Relaxed crystal structures

GdOsIr (Imma), relaxed in r2SCAN:
{"group": "Imma", "cell": {"a": 5.13, "b": 5.466, "c": 7.754}, "sites": [["Gd", "4e", 0, 0.25, 0.123], ["Ir", "4b", 0, 0, 0.5], ["Os", "4d", 0.25, 0.25, 0.75]]}

GdReOs (Cmcm), relaxed in r2SCAN:
{"group": "Cmcm", "cell": {"a": 5.143, "b": 9.435, "c": 9.112}, "sites": [["Gd", "8f", 0, 0.3331, 0.0632], ["Os", "4a", 0, 0, 0], ["Os", "4c", 0, 0.8197, 0.25], ["Re", "8g", 0.2509, 0.0784, 0.25]]}

GdIrPt (P4122), relaxed in r2SCAN:
{"group": "P4_122", "cell": {"a": 5.395, "c": 7.605}, "sites": [["Gd", "4c", 0.2522, 0.2522, 0.375], ["Ir", "4a", 0, 0.2342, 0], ["Pt", "4b", 0.5, 0.2403, 0]]}
